Relaxed point defects in SbMg2YN4 (P2/c)

Each is one defect in a periodic cell, named by the atoms that it adds and removes. Nearby atoms may have rearranged, and its site needn't be the most stable one. Unless it was free, the lattice is the bulk crystal's, which may come from another functional.

Zn in place of one Y atom (Mg24N48Sb12Y11Zn, charge +1), loosely relaxed in r2SCAN+rVV10:
96
Lattice="-9.1684 0 -5.2634 7.7472 6.3428 -5.1631 7.7472 -6.3428 -5.1631" pbc="T T T"
Sb 5.792 0.804 -14.303
N 6.509 -0.724 -12.975
N 3.929 0.668 -13.044
N 3.808 -2.301 -12.89
Mg 1.962 0.805 -11.765
Sb 4.71 -0.804 -11.697
Sb 10.367 -0.82 -11.674
Mg 7.544 0.808 -11.74
Mg 4.735 2.368 -11.721
Y 1.923 3.962 -11.739
Y 1.898 -2.455 -11.504
N -0.078 4.061 -10.476
N -0.162 -5.624 -10.384
N 2.909 -4.107 -10.385
N 5.563 -2.279 -10.395
N 2.932 -0.666 -10.407
N 8.555 -0.693 -10.387
N -0.146 0.694 -10.438
N 5.486 0.711 -10.389
N 11.132 0.683 -10.353
N 2.851 2.302 -10.396
N 8.503 2.292 -10.415
Zn 0.838 -4.324 -9.157
Mg 0.973 -0.505 -9.178
Y 6.511 2.454 -9.189
Y 6.484 -3.986 -9.108
Mg 3.702 -2.407 -9.1
Mg 6.466 -0.759 -9.117
Sb -1.981 0.826 -9.116
Sb 3.717 0.849 -9.109
Sb 9.326 0.854 -9.144
Y 0.872 2.46 -9.12
Mg -1.958 3.974 -9.147
Mg 3.689 3.988 -9.123
Mg 0.873 5.568 -9.132
Mg -2.088 -2.402 -9.02
Mg 9.327 -2.37 -9.023
Mg 12.099 -0.821 -9.016
N 0.929 -2.417 -8.877
N 1.875 -5.64 -7.879
N -1.225 -4.115 -7.865
N -3.783 0.691 -7.883
N 7.487 0.761 -7.866
N -1.126 2.31 -7.868
N 4.529 2.333 -7.851
N 4.562 -4.073 -7.811
N 2.026 -2.376 -7.797
N -3.882 -2.289 -7.842
N -1.266 -0.66 -7.808
N 4.486 -0.645 -7.764
N 1.899 0.756 -7.829
N 10.145 2.295 -7.829
N 1.774 4.056 -7.776
N 7.435 4.054 -7.776
N 4.402 5.646 -7.771
N 7.502 -2.303 -7.678
N 10.035 -0.704 -7.681
Y -0.104 -2.442 -6.81
Mg 2.637 -4.013 -6.572
Sb 8.188 -0.637 -6.608
Mg 5.443 -5.564 -6.506
Mg 8.195 -4.143 -6.53
Y 5.433 -2.381 -6.495
Sb -3.009 -0.803 -6.54
Sb 2.65 -0.757 -6.504
Mg -5.838 0.799 -6.513
Mg -0.219 0.794 -6.512
Mg 5.413 0.851 -6.494
Mg -3.025 2.36 -6.53
Mg 2.62 2.397 -6.496
Mg 8.269 2.42 -6.516
Y -0.214 3.974 -6.503
Y 5.432 3.972 -6.506
N -2.152 -2.28 -5.335
N 3.46 -2.276 -5.255
N -4.822 -0.718 -5.274
N 0.825 -0.693 -5.278
N 6.424 -4.029 -5.164
N 6.561 -0.731 -5.215
N -2.235 0.698 -5.214
N 3.402 0.721 -5.172
N 0.751 2.301 -5.169
N 3.447 4.056 -5.211
N 6.464 5.644 -5.216
N 6.372 2.29 -5.149
Mg 1.565 -2.366 -3.987
Mg -1.173 -0.816 -4.028
Y 4.389 -3.975 -3.916
Sb -4.079 0.812 -3.938
Sb 1.566 0.813 -3.917
Y 4.371 2.402 -3.851
Mg 4.314 -0.791 -3.848
N -0.243 0.665 -2.662
N 2.327 -0.684 -2.595
N 2.379 2.308 -2.552
Sb 0.514 -0.832 -1.334

Zn in place of one Y atom (Mg24N48Sb12Y11Zn, atomic moments summing to 0.7 μB), loosely relaxed in r2SCAN+rVV10:
96
Lattice="-9.1684 0 -5.2634 7.7472 6.3428 -5.1631 7.7472 -6.3428 -5.1631" pbc="T T T"
Sb 5.852 0.807 -14.332
N 6.562 -0.696 -12.973
N 4.039 0.706 -13.024
N 3.894 -2.305 -12.937
Mg 7.679 0.805 -11.783
Sb 4.743 -0.814 -11.69
Mg 1.908 0.792 -11.703
Mg 4.7 2.373 -11.664
Y 1.92 3.972 -11.723
Y 1.874 -2.408 -11.63
Sb 10.392 -0.829 -11.64
N -0.066 4.045 -10.457
N -0.13 -5.652 -10.4
N -0.086 -2.272 -10.425
N 5.557 -2.307 -10.418
N 2.925 -0.696 -10.417
N 8.574 -0.703 -10.388
N -0.137 0.707 -10.408
N 5.49 0.701 -10.374
N 2.855 2.293 -10.378
N 8.513 2.284 -10.37
N 11.151 0.683 -10.323
N 2.698 -4.06 -10.237
Mg -1.892 -2.388 -9.167
Y 6.497 -3.971 -9.069
Zn 0.863 -3.931 -9.12
Mg 3.628 -2.387 -9.06
Mg 0.868 -0.827 -9.109
Mg 6.506 -0.796 -9.088
Sb -1.943 0.809 -9.136
Sb 3.69 0.809 -9.096
Sb 9.339 0.81 -9.075
Y 0.876 2.382 -9.112
Y 6.522 2.376 -9.113
Mg -1.937 3.969 -9.137
Mg 3.683 3.972 -9.093
Mg 0.869 5.579 -9.114
Mg 9.319 -2.377 -9.042
Mg 12.141 -0.811 -9.018
N -0.958 -4.06 -7.987
N -3.742 0.697 -7.852
N -1.105 2.295 -7.856
N 1.88 -5.67 -7.824
N 4.509 -4.052 -7.809
N -3.819 -2.307 -7.807
N 1.822 -2.282 -7.789
N -1.191 -0.689 -7.806
N 4.446 -0.68 -7.763
N 1.886 0.698 -7.818
N 7.527 0.694 -7.801
N 4.528 2.295 -7.827
N 10.169 2.292 -7.797
N 1.805 4.039 -7.765
N 7.437 4.038 -7.753
N 4.439 5.64 -7.762
N 7.434 -2.289 -7.746
N 10.083 -0.693 -7.731
Y -0.144 -2.417 -6.6
Mg -2.937 2.375 -6.573
Mg 5.452 -5.551 -6.479
Mg 2.622 -3.97 -6.544
Y 5.451 -2.373 -6.481
Sb -3.005 -0.808 -6.531
Sb 2.64 -0.804 -6.486
Sb 8.272 -0.808 -6.473
Mg -0.16 0.791 -6.528
Mg 5.457 0.807 -6.482
Mg 2.642 2.37 -6.489
Mg 8.281 2.37 -6.477
Y -0.182 3.968 -6.509
Y 5.449 3.95 -6.478
Mg 8.286 -3.968 -6.415
Mg -5.94 0.808 -6.445
N -2.161 -2.296 -5.281
N -4.83 -0.7 -5.255
N 6.402 -4.059 -5.159
N 3.47 -2.285 -5.212
N 0.819 -0.703 -5.232
N 6.456 -0.688 -5.198
N -2.298 0.721 -5.204
N 3.388 0.703 -5.159
N 0.743 2.286 -5.171
N 3.466 4.04 -5.205
N 6.47 5.634 -5.198
N 6.387 2.292 -5.138
Y 4.421 -3.97 -3.896
Mg 1.581 -2.377 -3.922
Mg -1.236 -0.808 -3.943
Mg 4.413 -0.794 -3.879
Sb -4.112 0.803 -3.892
Sb 1.574 0.812 -3.895
Y 4.396 2.378 -3.853
N 2.327 -0.693 -2.576
N -0.236 0.68 -2.637
N 2.401 2.29 -2.598
Sb 0.519 -0.828 -1.321

Zn in place of one Y atom (Mg52N104Sb26Y25Zn, charge -1), loosely relaxed in r2SCAN+rVV10:
208
Lattice="5.6385 12.6857 0.0334 -7.0597 6.3428 -10.4599 -13.3857 0 5.1297" pbc="T T T"
Sb -7.522 7.162 -9.191
Mg -7.522 10.293 -9.199
Mg -4.739 18.236 -9.152
Zn -4.766 8.76 -9.147
Mg -4.766 11.854 -9.144
Y -4.768 15.061 -9.142
Mg -1.94 16.658 -9.131
N -6.64 8.628 -7.987
N -9.355 7.055 -7.896
N -12.382 8.635 -7.922
N -9.391 13.376 -7.895
N -3.753 13.394 -7.854
N -6.757 14.98 -7.882
N -6.813 5.646 -7.839
N -9.459 10.381 -7.84
N -3.801 10.416 -7.813
N -6.828 11.991 -7.84
N -1.115 14.98 -7.849
N -3.827 16.747 -7.809
N -6.834 18.338 -7.826
Mg -5.706 7.158 -6.655
Sb -8.626 5.545 -6.572
Mg -11.463 7.145 -6.579
Mg -14.275 8.713 -6.6
Mg -8.648 8.714 -6.559
Mg -3.021 8.718 -6.582
Y -11.461 10.309 -6.581
Y -5.773 10.253 -6.645
Sb -14.298 11.86 -6.585
Sb -8.624 11.865 -6.576
Mg -11.463 13.475 -6.579
Mg -8.641 15.056 -6.565
Y -11.464 16.647 -6.579
Sb -8.659 18.229 -6.553
Sb -3.001 11.883 -6.524
Mg -5.816 13.477 -6.55
Mg -0.182 13.488 -6.51
Mg -3.001 15.066 -6.529
Y -5.821 16.662 -6.548
Y -0.178 16.654 -6.514
N -7.805 4.057 -5.286
N -16.108 5.644 -5.319
N -4.808 5.645 -5.258
N -10.452 5.653 -5.297
N -19.163 7.027 -5.309
N -13.566 7.052 -5.263
N -13.462 10.378 -5.32
N -7.79 10.382 -5.316
N -16.095 11.988 -5.318
N -10.441 11.983 -5.297
N -4.812 11.988 -5.263
N -13.531 13.371 -5.266
N -16.167 14.972 -5.276
N -13.45 16.723 -5.323
N -7.817 16.741 -5.282
N -7.903 7.043 -5.234
N -2.243 7.028 -5.192
N -16.279 8.627 -5.173
N -10.541 8.635 -5.237
N -4.874 8.63 -5.226
N -2.165 10.403 -5.241
N -7.881 13.374 -5.238
N -2.247 13.387 -5.194
N -10.524 14.969 -5.244
N -4.888 14.982 -5.208
N 0.751 14.975 -5.172
Mg -9.695 3.978 -3.967
Mg -12.543 5.549 -3.972
Mg -18.152 5.582 -4.015
Mg -6.866 5.551 -3.96
Sb -15.398 7.163 -3.967
Sb -9.702 7.151 -3.965
Y -12.541 8.717 -3.98
Y -6.869 8.719 -3.98
Mg -15.398 10.293 -3.96
Mg -9.7 10.307 -3.969
Mg -12.534 11.879 -3.975
Mg -6.843 11.871 -3.985
Sb -15.336 13.494 -3.992
Sb -9.692 13.486 -3.969
Y -12.515 15.064 -3.981
Mg -9.701 16.655 -3.96
Mg -4.053 3.967 -3.93
Sb -4.054 7.152 -3.938
Y -1.248 8.722 -3.921
Mg -4.055 10.316 -3.946
Mg -1.235 11.889 -3.911
Sb -4.057 13.496 -3.931
Sb 1.586 13.495 -3.897
Y -6.877 15.062 -3.947
Y -1.237 15.069 -3.908
N -3.222 2.289 -2.654
N -14.582 5.645 -2.667
N -17.142 7.028 -2.721
N -11.511 7.036 -2.694
N -5.864 7.038 -2.667
N -14.513 8.633 -2.704
N -8.865 8.632 -2.695
N -3.228 8.635 -2.654
N -14.569 12.001 -2.663
N -11.501 13.373 -2.698
N -5.865 13.378 -2.664
N -8.861 14.968 -2.688
N -3.227 14.979 -2.651
N -11.583 4.05 -2.643
N -5.944 4.052 -2.609
N -8.947 5.646 -2.631
N -3.306 5.648 -2.604
N -0.228 7.041 -2.63
N -11.588 10.389 -2.643
N -5.94 10.389 -2.618
N -0.305 10.395 -2.574
N -8.945 11.982 -2.639
N -3.303 11.995 -2.597
N 2.334 11.988 -2.568
N -0.221 13.382 -2.626
N -11.577 16.723 -2.641
Y -13.569 3.959 -1.381
Sb -16.383 5.519 -1.393
Sb -10.753 5.531 -1.364
Mg -13.583 7.141 -1.376
Mg -7.93 7.139 -1.356
Mg -10.759 8.712 -1.367
Y -13.576 10.311 -1.381
Y -7.929 10.298 -1.366
Sb -10.751 11.87 -1.369
Mg -7.929 13.476 -1.354
Mg -10.748 15.049 -1.366
Mg -5.107 2.373 -1.329
Y -7.933 3.962 -1.34
Y -2.284 3.967 -1.317
Sb -5.108 5.53 -1.334
Sb 0.525 5.536 -1.303
Mg -2.293 7.144 -1.318
Mg -5.113 8.711 -1.338
Mg 0.523 8.717 -1.299
Y -2.294 10.31 -1.316
Sb -5.114 11.873 -1.335
Sb 0.528 11.875 -1.295
Mg -2.298 13.49 -1.304
Mg 3.358 13.481 -1.287
Mg -5.112 15.054 -1.326
N -15.555 4.04 -0.119
N -9.923 4.044 -0.082
N -4.273 4.048 -0.056
N -12.561 5.647 -0.096
N -6.917 5.644 -0.065
N -9.918 10.387 -0.093
N -4.283 10.393 -0.055
N -12.555 11.992 -0.094
N -6.92 11.983 -0.068
N -6.999 2.292 -0.003
N -1.348 2.288 0.006
N 1.327 4.071 -0.013
N -1.292 5.658 -0.033
N -10.002 7.032 -0.036
N -4.359 7.035 -0.003
N 1.277 7.049 0.029
N -12.639 8.633 -0.042
N -7 8.628 -0.015
N -1.362 8.641 0.022
N 1.361 10.397 -0.02
N -1.279 11.993 -0.03
N 4.36 11.988 0.002
N -9.994 13.374 -0.04
N -4.36 13.377 0.002
N 1.286 13.381 0.03
N -6.995 14.971 -0.011
Y -14.614 2.372 1.224
Mg -11.805 3.969 1.249
Mg -14.622 5.539 1.217
Sb -11.808 7.151 1.237
Y -8.988 8.712 1.245
Mg -11.807 10.312 1.232
Mg -8.984 11.877 1.241
Sb -6.161 0.809 1.269
Y -8.995 2.376 1.281
Y -3.322 2.375 1.283
Mg -6.161 3.966 1.266
Mg -9.019 5.527 1.282
Mg -3.327 5.537 1.274
Sb -6.17 7.143 1.266
Sb -0.525 7.153 1.294
Y -3.348 8.719 1.284
Mg -6.168 10.305 1.262
Mg -0.529 10.32 1.304
Mg -3.357 11.892 1.298
Sb -6.169 13.49 1.271
N -7.961 0.7 2.536
N -10.988 2.282 2.527
N -13.695 4.054 2.545
N -7.981 7.025 2.535
N -10.974 8.634 2.509
N -5.338 8.624 2.541
N -7.978 13.365 2.525
N -8.073 4.037 2.614
N -11.051 5.641 2.565
N -5.422 5.64 2.595
N -8.054 10.381 2.58
N -2.418 10.397 2.623
N -5.415 11.983 2.592
Y -10.038 10.301 3.847
Mg -12.841 2.372 3.884
Y -10.088 3.909 3.944
Mg -10.048 7.129 3.851
Mg -7.223 8.701 3.865
Sb -7.224 11.861 3.857
Mg -10.155 0.813 3.957
